Relaxed crystal structures

Zn2Si3O8 (P4332), relaxed in r2SCAN:
{"group": "P4_332", "cell": {"a": 7.914}, "sites": [["Zn", "8c", 0.012, 0.012, 0.012], ["Si", "12d", 0.125, 0.381, 0.869], ["O", "8c", 0.3832, 0.3832, 0.3832], ["O", "24e", 0.0832, 0.1427, 0.4013]]}

Zn2Sn3O8 (P4332), relaxed in r2SCAN:
{"group": "P4_332", "cell": {"a": 8.654}, "sites": [["Zn", "8c", -0.0146, -0.0146, -0.0146], ["Sn", "12d", 0.125, 0.3525, 0.8975], ["O", "8c", 0.3987, 0.3987, 0.3987], ["O", "24e", 0.1265, 0.1356, 0.389]]}

Cd2Sn3O8 (P4332), relaxed in r2SCAN:
{"group": "P4_332", "cell": {"a": 9.069}, "sites": [["Cd", "8c", 0.0003, 0.0003, 0.0003], ["Sn", "12d", 0.125, 0.372, 0.878], ["O", "8c", 0.3914, 0.3914, 0.3914], ["O", "24e", 0.0977, 0.1426, 0.3995]]}

Cd2Ge3O8 (P4332), relaxed in r2SCAN:
{"group": "P4_332", "cell": {"a": 8.576}, "sites": [["Cd", "8c", 0.0167, 0.0167, 0.0167], ["Ge", "12d", 0.125, 0.3883, 0.8617], ["O", "8c", 0.3807, 0.3807, 0.3807], ["O", "24e", 0.0729, 0.1475, 0.4067]]}
